Relaxed structures: P63/mmc Ti2AlC(0001) on Pm-3m SrZrO3(110)

12 cells of Ti2AlC(0001) on 4 of SrZrO3(110), with [11-20] along [1-10]; the film is strained by +4.4% and −4.1% in the plane and +0.1% along its normal. The learned potential PET-MAD placed the film on the substrate, for up to three pairs of terminations. DFT then relaxed up to 6 Å on each side of the interface, with the rest of the substrate held and the rest of the film rigid, and the same atoms of each slab alone.

The interface (24 Al, 24 C, 84 O, 28 Sr, 48 Ti and 28 Zr atoms), relaxed in r2SCAN+rVV10:
236
Lattice="0 5.8546 0 -16.5593 0 0 0 0 46.08" pbc="T T F"
O -14.485 4.827 6.763
O -10.345 4.827 6.763
O -6.205 4.827 6.763
O -2.065 4.827 6.763
O -16.557 2.68 7.472
O -12.417 2.68 7.472
O -8.277 2.68 7.472
O -4.138 2.68 7.472
Sr -12.418 0.119 7.62
Sr -8.278 0.119 7.62
Sr -4.138 0.119 7.62
Sr 0.002 0.119 7.62
Zr -14.488 3.133 7.675
Zr -10.348 3.133 7.675
Zr -6.208 3.133 7.675
Zr -2.068 3.133 7.675
O -14.488 1.164 8.834
O -10.348 1.164 8.834
O -6.208 1.164 8.834
O -2.068 1.164 8.834
O -14.491 4.005 9.435
O -10.351 4.005 9.435
O -6.211 4.005 9.435
O -2.071 4.005 9.435
Zr -14.489 0.033 10.512
Zr -10.349 0.033 10.512
Zr -6.209 0.033 10.512
Zr -2.07 0.033 10.512
O -12.419 5.761 10.553
O -8.279 5.761 10.553
O -4.139 5.761 10.553
O 0 5.761 10.553
Sr -12.42 3.079 10.718
Sr -8.28 3.079 10.718
Sr -4.14 3.079 10.718
Sr 0 3.079 10.718
O -14.489 1.464 12.028
O -10.35 1.464 12.028
O -6.21 1.464 12.028
O -2.07 1.464 12.028
O -14.489 4.391 12.028
O -10.35 4.391 12.028
O -6.21 4.391 12.028
O -2.07 4.391 12.028
Sr -12.419 0 13.492
Sr -8.28 0 13.492
Sr -4.14 0 13.492
Sr 0 0 13.492
Zr -14.489 2.927 13.492
O -12.419 2.927 13.492
Zr -10.35 2.927 13.492
O -8.28 2.927 13.492
Zr -6.21 2.927 13.492
O -4.14 2.927 13.492
Zr -2.07 2.927 13.492
O 0 2.927 13.492
O -14.489 1.464 14.956
O -10.35 1.464 14.956
O -6.21 1.464 14.956
O -2.07 1.464 14.956
O -14.489 4.391 14.956
O -10.35 4.391 14.956
O -6.21 4.391 14.956
O -2.07 4.391 14.956
Zr -14.489 0 16.419
O -12.419 0 16.419
Zr -10.35 0 16.419
O -8.28 0 16.419
Zr -6.21 0 16.419
O -4.14 0 16.419
Zr -2.07 0 16.419
O 0 0 16.419
Sr -12.419 2.927 16.419
Sr -8.28 2.927 16.419
Sr -4.14 2.927 16.419
Sr 0 2.927 16.419
O -14.489 1.464 17.883
O -10.35 1.464 17.883
O -6.21 1.464 17.883
O -2.07 1.464 17.883
O -14.489 4.391 17.883
O -10.35 4.391 17.883
O -6.21 4.391 17.883
O -2.07 4.391 17.883
Sr -12.419 0 19.347
Sr -8.28 0 19.347
Sr -4.14 0 19.347
Sr 0 0 19.347
Zr -14.489 2.927 19.347
O -12.419 2.927 19.347
Zr -10.35 2.927 19.347
O -8.28 2.927 19.347
Zr -6.21 2.927 19.347
O -4.14 2.927 19.347
Zr -2.07 2.927 19.347
O 0 2.927 19.347
O -14.489 1.464 20.81
O -10.35 1.464 20.81
O -6.21 1.464 20.81
O -2.07 1.464 20.81
O -14.489 4.391 20.81
O -10.35 4.391 20.81
O -6.21 4.391 20.81
O -2.07 4.391 20.81
O -8.283 0.038 21.981
Sr -12.491 2.857 22.155
Sr -8.268 2.886 22.22
Sr -4.133 2.87 22.211
Sr -0.01 2.869 22.153
O -0.003 5.659 22.169
Zr -6.27 0.022 22.293
O -12.376 0.182 22.31
O -4.189 0.183 22.309
Zr -14.493 5.819 22.273
Zr -2.077 5.833 22.256
Zr -10.299 5.851 22.269
O -14.755 1.399 23.721
O -1.837 1.444 23.692
O -10.053 4.339 23.726
O -6.606 1.534 23.832
O -14.221 4.448 23.786
O -6.467 4.45 23.809
O -2.312 4.504 23.814
O -9.986 1.429 23.861
O 0.001 3.364 24.536
O -12.428 2.588 24.65
O -4.168 2.669 24.687
Sr -4.083 0.055 24.937
Sr -0.026 5.809 24.876
Sr -12.46 0.01 24.958
Sr -8.314 5.746 25
Zr -14.632 2.878 25.131
Zr -1.951 2.913 25.114
Zr -10.595 2.92 25.172
Zr -6.06 2.985 25.283
O -7.905 3.556 26.439
O -10.825 4.697 26.503
O -5.419 4.783 26.658
O -13.755 3.612 26.812
O -2.732 3.627 26.84
Ti -7.185 4.911 27.935
Ti -10.157 0.562 27.955
Ti -4.662 0.56 28.044
Ti -12.918 2.088 28.014
Ti -7.381 2.069 27.962
Ti -10.064 3.534 28.018
Ti -4.476 3.54 28.011
Ti -1.803 4.968 28.043
Ti -15.648 0.632 28.062
Ti -1.858 2.08 28.069
Ti -15.541 3.567 28.059
Ti -12.876 4.942 28.053
C -11.913 0.594 29.134
C -6.412 0.586 29.133
C -9.168 2.033 29.121
C -6.41 3.496 29.149
C -9.152 4.988 29.098
C -0.881 0.613 29.184
C -3.654 2.041 29.177
C -14.683 2.077 29.192
C -11.923 3.515 29.16
C -0.89 3.534 29.177
C -14.684 5.017 29.189
C -3.653 4.992 29.185
Ti -13.735 0.606 30.32
Ti -8.237 0.571 30.262
Ti -2.719 0.592 30.328
Ti -16.526 2.082 30.336
Ti -10.994 2.051 30.289
Ti -5.485 2.054 30.306
Ti -8.242 3.519 30.286
Ti -16.521 4.995 30.334
Ti -10.988 4.981 30.301
Ti -5.495 4.967 30.331
Ti -13.745 3.538 30.36
Ti -2.728 3.522 30.362
Al -15.534 0.595 32.572
Al -10.014 0.595 32.572
Al -4.495 0.595 32.572
Al -12.774 2.059 32.572
Al -7.254 2.059 32.572
Al -1.735 2.059 32.572
Al -15.534 3.522 32.572
Al -10.014 3.522 32.572
Al -4.495 3.522 32.572
Al -12.774 4.986 32.572
Al -7.254 4.986 32.572
Al -1.735 4.986 32.572
Ti -13.722 0.596 34.825
Ti -8.203 0.596 34.825
Ti -2.683 0.596 34.825
Ti -16.482 2.06 34.825
Ti -10.963 2.06 34.825
Ti -5.443 2.06 34.825
Ti -13.722 3.524 34.825
Ti -8.203 3.524 34.825
Ti -2.683 3.524 34.825
Ti -16.482 4.987 34.825
Ti -10.963 4.987 34.825
Ti -5.443 4.987 34.825
C -11.884 0.595 35.973
C -6.365 0.595 35.973
C -0.845 0.595 35.973
C -14.644 2.059 35.973
C -9.124 2.059 35.973
C -3.605 2.059 35.973
C -11.884 3.522 35.973
C -6.365 3.522 35.973
C -0.845 3.522 35.973
C -14.644 4.986 35.973
C -9.124 4.986 35.973
C -3.605 4.986 35.973
Ti -15.572 0.596 37.13
Ti -10.052 0.596 37.13
Ti -4.532 0.596 37.13
Ti -12.812 2.06 37.13
Ti -7.292 2.06 37.13
Ti -1.772 2.06 37.13
Ti -15.572 3.524 37.13
Ti -10.052 3.524 37.13
Ti -4.532 3.524 37.13
Ti -12.812 4.987 37.13
Ti -7.292 4.987 37.13
Ti -1.772 4.987 37.13
Al -13.769 0.598 39.368
Al -8.249 0.598 39.368
Al -2.729 0.598 39.368
Al -16.529 2.062 39.368
Al -11.009 2.062 39.368
Al -5.489 2.062 39.368
Al -13.769 3.526 39.368
Al -8.249 3.526 39.368
Al -2.729 3.526 39.368
Al -16.529 4.989 39.368
Al -11.009 4.989 39.368
Al -5.489 4.989 39.368

The strained slab of P63/mmc Ti2AlC(0001) alone (24 Al, 24 C and 48 Ti atoms), relaxed in r2SCAN+rVV10:
96
Lattice="0 5.8546 0 -16.5593 0 0 0 0 25.6" pbc="T T F"
Ti -15.723 0.652 7.126
Ti -10.203 0.652 7.126
Ti -4.683 0.652 7.126
Ti -12.963 2.115 7.126
Ti -7.443 2.115 7.126
Ti -1.924 2.115 7.126
Ti -15.723 3.579 7.126
Ti -10.203 3.579 7.126
Ti -4.683 3.579 7.126
Ti -12.963 5.043 7.126
Ti -7.443 5.043 7.126
Ti -1.924 5.043 7.126
C -12.033 0.652 8.242
C -6.513 0.652 8.242
C -0.993 0.652 8.242
C -14.793 2.115 8.242
C -9.273 2.115 8.242
C -3.753 2.115 8.242
C -12.033 3.579 8.242
C -6.513 3.579 8.242
C -0.993 3.579 8.242
C -14.793 5.043 8.242
C -9.273 5.043 8.242
C -3.753 5.043 8.242
Ti -13.869 0.652 9.419
Ti -8.349 0.652 9.419
Ti -2.83 0.652 9.419
Ti -11.109 2.115 9.419
Ti -5.59 2.115 9.419
Ti -0.07 2.115 9.419
Ti -13.869 3.579 9.419
Ti -8.349 3.579 9.419
Ti -2.83 3.579 9.419
Ti -11.109 5.043 9.419
Ti -5.59 5.043 9.419
Ti -0.07 5.043 9.419
Al -15.643 0.651 11.679
Al -10.123 0.651 11.679
Al -4.604 0.651 11.679
Al -12.883 2.115 11.679
Al -7.364 2.115 11.679
Al -1.844 2.115 11.679
Al -15.643 3.579 11.679
Al -10.123 3.579 11.679
Al -4.604 3.579 11.679
Al -12.883 5.042 11.679
Al -7.364 5.042 11.679
Al -1.844 5.042 11.679
Ti -13.832 0.653 13.931
Ti -8.312 0.653 13.931
Ti -2.792 0.653 13.931
Ti -11.072 2.116 13.931
Ti -5.552 2.116 13.931
Ti -0.032 2.116 13.931
Ti -13.832 3.58 13.931
Ti -8.312 3.58 13.931
Ti -2.792 3.58 13.931
Ti -11.072 5.044 13.931
Ti -5.552 5.044 13.931
Ti -0.032 5.044 13.931
C -11.993 0.651 15.079
C -6.474 0.651 15.079
C -0.954 0.651 15.079
C -14.753 2.115 15.079
C -9.234 2.115 15.079
C -3.714 2.115 15.079
C -11.993 3.579 15.079
C -6.474 3.579 15.079
C -0.954 3.579 15.079
C -14.753 5.042 15.079
C -9.234 5.042 15.079
C -3.714 5.042 15.079
Ti -15.681 0.653 16.237
Ti -10.161 0.653 16.237
Ti -4.641 0.653 16.237
Ti -12.921 2.116 16.237
Ti -7.401 2.116 16.237
Ti -1.881 2.116 16.237
Ti -15.681 3.58 16.237
Ti -10.161 3.58 16.237
Ti -4.641 3.58 16.237
Ti -12.921 5.044 16.237
Ti -7.401 5.044 16.237
Ti -1.881 5.044 16.237
Al -13.878 0.655 18.475
Al -8.358 0.655 18.475
Al -2.838 0.655 18.475
Al -11.118 2.118 18.475
Al -5.598 2.118 18.475
Al -0.078 2.118 18.475
Al -13.878 3.582 18.475
Al -8.358 3.582 18.475
Al -2.838 3.582 18.475
Al -11.118 5.045 18.475
Al -5.598 5.045 18.475
Al -0.078 5.045 18.475

The interface (24 Al, 24 C, 84 O, 28 Sr, 48 Ti and 28 Zr atoms), relaxed in r2SCAN+rVV10:
236
Lattice="0 5.8546 0 -16.5593 0 0 0 0 46.08" pbc="T T F"
O -14.485 4.827 6.761
O -10.345 4.827 6.761
O -6.205 4.827 6.761
O -2.065 4.827 6.761
O -16.557 2.68 7.469
O -12.417 2.68 7.469
O -8.277 2.68 7.469
O -4.138 2.68 7.469
Sr -12.418 0.119 7.618
Sr -8.278 0.119 7.618
Sr -4.138 0.119 7.618
Sr 0.002 0.119 7.618
Zr -14.488 3.133 7.673
Zr -10.348 3.133 7.673
Zr -6.208 3.133 7.673
Zr -2.068 3.133 7.673
O -14.488 1.164 8.832
O -10.348 1.164 8.832
O -6.208 1.164 8.832
O -2.068 1.164 8.832
O -14.491 4.005 9.433
O -10.351 4.005 9.433
O -6.211 4.005 9.433
O -2.071 4.005 9.433
Zr -14.489 0.033 10.51
Zr -10.349 0.033 10.51
Zr -6.209 0.033 10.51
Zr -2.07 0.033 10.51
O -12.419 5.761 10.551
O -8.279 5.761 10.551
O -4.139 5.761 10.551
O 0 5.761 10.551
Sr -12.42 3.079 10.716
Sr -8.28 3.079 10.716
Sr -4.14 3.079 10.716
Sr 0 3.079 10.716
O -14.489 1.464 12.026
O -10.35 1.464 12.026
O -6.21 1.464 12.026
O -2.07 1.464 12.026
O -14.489 4.391 12.026
O -10.35 4.391 12.026
O -6.21 4.391 12.026
O -2.07 4.391 12.026
Sr -12.419 0 13.49
Sr -8.28 0 13.49
Sr -4.14 0 13.49
Sr 0 0 13.49
Zr -14.489 2.927 13.49
O -12.419 2.927 13.49
Zr -10.35 2.927 13.49
O -8.28 2.927 13.49
Zr -6.21 2.927 13.49
O -4.14 2.927 13.49
Zr -2.07 2.927 13.49
O 0 2.927 13.49
O -14.489 1.464 14.954
O -10.35 1.464 14.954
O -6.21 1.464 14.954
O -2.07 1.464 14.954
O -14.489 4.391 14.954
O -10.35 4.391 14.954
O -6.21 4.391 14.954
O -2.07 4.391 14.954
Zr -14.489 0 16.417
O -12.419 0 16.417
Zr -10.35 0 16.417
O -8.28 0 16.417
Zr -6.21 0 16.417
O -4.14 0 16.417
Zr -2.07 0 16.417
O 0 0 16.417
Sr -12.419 2.927 16.417
Sr -8.28 2.927 16.417
Sr -4.14 2.927 16.417
Sr 0 2.927 16.417
O -14.489 1.464 17.881
O -10.35 1.464 17.881
O -6.21 1.464 17.881
O -2.07 1.464 17.881
O -14.489 4.391 17.881
O -10.35 4.391 17.881
O -6.21 4.391 17.881
O -2.07 4.391 17.881
Sr -12.419 0 19.344
Sr -8.28 0 19.344
Sr -4.14 0 19.344
Sr 0 0 19.344
Zr -14.489 2.927 19.344
O -12.419 2.927 19.344
Zr -10.35 2.927 19.344
O -8.28 2.927 19.344
Zr -6.21 2.927 19.344
O -4.14 2.927 19.344
Zr -2.07 2.927 19.344
O 0 2.927 19.344
O -14.489 1.464 20.808
O -10.35 1.464 20.808
O -6.21 1.464 20.808
O -2.07 1.464 20.808
O -14.489 4.391 20.808
O -10.35 4.391 20.808
O -6.21 4.391 20.808
O -2.07 4.391 20.808
O -16.556 0.118 21.956
Sr -0.016 2.861 22.09
Sr -12.375 3.014 22.147
Sr -4.203 3.024 22.161
O -8.281 5.742 22.224
Zr -10.342 0.015 22.294
Zr -6.216 0.023 22.304
Sr -8.265 3.055 22.273
Zr -14.553 5.835 22.281
Zr -2.013 5.835 22.281
O -12.462 0.036 22.363
O -4.098 0.039 22.377
O -10.44 4.131 23.441
O -6.145 4.156 23.446
O -1.66 4.132 23.541
O -14.866 4.11 23.573
O -14.764 1.125 24.006
O -10.174 1.206 23.987
O -1.779 1.195 23.96
O -6.378 1.257 23.964
O -12.454 2.663 24.643
O -4.104 2.736 24.675
O -8.287 3.192 24.94
Sr -12.419 0.109 25.039
Sr -4.139 0.179 25.073
Zr -14.446 2.881 25.133
Zr -2.131 2.913 25.132
Zr -10.383 3.013 25.121
Sr -0.048 5.636 25.108
Sr -8.272 5.78 25.085
Zr -6.206 3.043 25.151
O -16.542 2.873 25.859
O -5.948 4.859 26.141
O -2.412 4.623 26.175
O -10.591 4.798 26.151
O -13.943 4.425 26.309
Al -0.034 2.567 27.738
Al -2.539 4.345 27.937
Al -10.806 5.056 27.928
Al -5.876 5.168 27.921
Al -14.045 1.171 28.009
Al -2.613 1.431 27.962
Al -11.117 2.187 28.035
Al -5.731 2.189 28.024
Al -13.788 4.082 28.051
Al -8.344 0.957 28.173
Al -8.266 3.773 28.203
Al -16.452 5.561 28.247
Ti -12.086 0.925 30.242
Ti -14.852 2.486 30.249
Ti -3.821 2.505 30.23
Ti -12.056 3.876 30.22
Ti -1.012 3.936 30.191
Ti -3.813 5.441 30.168
Ti -6.593 0.96 30.306
Ti -1.031 1.034 30.266
Ti -9.333 2.417 30.321
Ti -6.57 3.88 30.289
Ti -9.321 5.348 30.291
Ti -14.803 5.409 30.301
C -15.757 1.02 31.427
C -10.257 0.955 31.442
C -4.72 1.014 31.375
C -13.002 2.429 31.383
C -1.97 2.49 31.393
C -15.764 3.943 31.41
C -10.25 3.888 31.44
C -4.719 3.949 31.377
C -12.989 5.352 31.419
C -1.962 5.408 31.357
C -7.489 2.428 31.458
C -7.491 5.35 31.454
Ti -2.894 1.009 32.522
Ti -2.892 3.953 32.519
Ti -0.139 5.4 32.548
Ti -13.924 0.991 32.556
Ti -8.415 0.963 32.592
Ti -11.192 2.428 32.561
Ti -5.632 2.461 32.554
Ti -0.139 2.485 32.551
Ti -13.927 3.902 32.557
Ti -8.412 3.895 32.593
Ti -11.182 5.351 32.57
Ti -5.633 5.387 32.555
Al -12.154 0.99 34.831
Al -6.635 0.99 34.831
Al -1.115 0.99 34.831
Al -14.914 2.454 34.831
Al -9.395 2.454 34.831
Al -3.875 2.454 34.831
Al -12.154 3.917 34.831
Al -6.635 3.917 34.831
Al -1.115 3.917 34.831
Al -14.914 5.381 34.831
Al -9.395 5.381 34.831
Al -3.875 5.381 34.831
Ti -13.964 0.986 37.09
Ti -8.444 0.986 37.09
Ti -2.924 0.986 37.09
Ti -11.204 2.45 37.09
Ti -5.684 2.45 37.09
Ti -0.165 2.45 37.09
Ti -13.964 3.914 37.09
Ti -8.444 3.914 37.09
Ti -2.924 3.914 37.09
Ti -11.204 5.377 37.09
Ti -5.684 5.377 37.09
Ti -0.165 5.377 37.09
C -15.796 0.985 38.24
C -10.276 0.985 38.24
C -4.757 0.985 38.24
C -13.036 2.449 38.24
C -7.517 2.449 38.24
C -1.997 2.449 38.24
C -15.796 3.913 38.24
C -10.276 3.913 38.24
C -4.757 3.913 38.24
C -13.036 5.376 38.24
C -7.517 5.376 38.24
C -1.997 5.376 38.24
Ti -12.113 0.986 39.384
Ti -6.593 0.986 39.384
Ti -1.073 0.986 39.384
Ti -14.872 2.45 39.384
Ti -9.353 2.45 39.384
Ti -3.833 2.45 39.384
Ti -12.113 3.913 39.384
Ti -6.593 3.913 39.384
Ti -1.073 3.913 39.384
Ti -14.872 5.377 39.384
Ti -9.353 5.377 39.384
Ti -3.833 5.377 39.384

The strained slab of P63/mmc Ti2AlC(0001) alone (24 Al, 24 C and 48 Ti atoms), relaxed in r2SCAN+rVV10:
96
Lattice="0 5.8546 0 -16.5593 0 0 0 0 25.6" pbc="T T F"
Al -13.87 1.053 7.124
Al -8.35 1.053 7.124
Al -2.831 1.053 7.124
Al -11.11 2.517 7.124
Al -5.59 2.517 7.124
Al -0.07 2.517 7.124
Al -13.871 3.98 7.124
Al -8.351 3.981 7.124
Al -2.831 3.981 7.124
Al -11.11 5.444 7.124
Al -5.591 5.444 7.124
Al -0.07 5.444 7.124
Ti -12.067 1.054 9.346
Ti -6.548 1.054 9.346
Ti -1.028 1.054 9.346
Ti -14.827 2.517 9.347
Ti -9.308 2.518 9.346
Ti -3.788 2.517 9.346
Ti -12.068 3.981 9.346
Ti -6.548 3.981 9.346
Ti -1.028 3.981 9.346
Ti -14.827 5.445 9.346
Ti -9.308 5.445 9.346
Ti -3.788 5.445 9.346
C -15.749 1.054 10.51
C -10.229 1.054 10.51
C -4.709 1.054 10.51
C -12.989 2.518 10.51
C -7.469 2.517 10.51
C -1.949 2.518 10.51
C -15.749 3.981 10.51
C -10.229 3.981 10.51
C -4.709 3.981 10.51
C -12.989 5.445 10.51
C -7.469 5.445 10.51
C -1.949 5.445 10.51
Ti -13.916 1.054 11.65
Ti -8.397 1.054 11.649
Ti -2.877 1.054 11.649
Ti -11.156 2.518 11.649
Ti -5.637 2.518 11.649
Ti -0.117 2.518 11.65
Ti -13.916 3.981 11.65
Ti -8.397 3.981 11.649
Ti -2.877 3.981 11.649
Ti -11.157 5.445 11.65
Ti -5.636 5.445 11.65
Ti -0.117 5.445 11.65
Al -12.127 1.056 13.921
Al -6.607 1.056 13.921
Al -1.087 1.056 13.921
Al -14.886 2.52 13.921
Al -9.367 2.52 13.921
Al -3.847 2.52 13.921
Al -12.127 3.983 13.921
Al -6.607 3.983 13.921
Al -1.087 3.983 13.921
Al -14.886 5.447 13.921
Al -9.367 5.447 13.921
Al -3.847 5.447 13.921
Ti -13.936 1.052 16.179
Ti -8.416 1.052 16.179
Ti -2.897 1.052 16.179
Ti -11.176 2.516 16.179
Ti -5.657 2.516 16.179
Ti -0.137 2.516 16.179
Ti -13.936 3.98 16.179
Ti -8.416 3.98 16.179
Ti -2.897 3.98 16.179
Ti -11.176 5.444 16.179
Ti -5.657 5.444 16.179
Ti -0.137 5.444 16.179
C -15.768 1.051 17.329
C -10.249 1.051 17.329
C -4.729 1.051 17.329
C -13.008 2.515 17.329
C -7.489 2.515 17.329
C -1.969 2.515 17.329
C -15.768 3.979 17.329
C -10.249 3.979 17.329
C -4.729 3.979 17.329
C -13.008 5.442 17.329
C -7.489 5.442 17.329
C -1.969 5.442 17.329
Ti -12.085 1.052 18.474
Ti -6.565 1.052 18.474
Ti -1.045 1.052 18.474
Ti -14.845 2.516 18.474
Ti -9.325 2.516 18.474
Ti -3.805 2.516 18.474
Ti -12.085 3.979 18.474
Ti -6.565 3.979 18.474
Ti -1.045 3.979 18.474
Ti -14.845 5.443 18.474
Ti -9.325 5.443 18.474
Ti -3.805 5.443 18.474
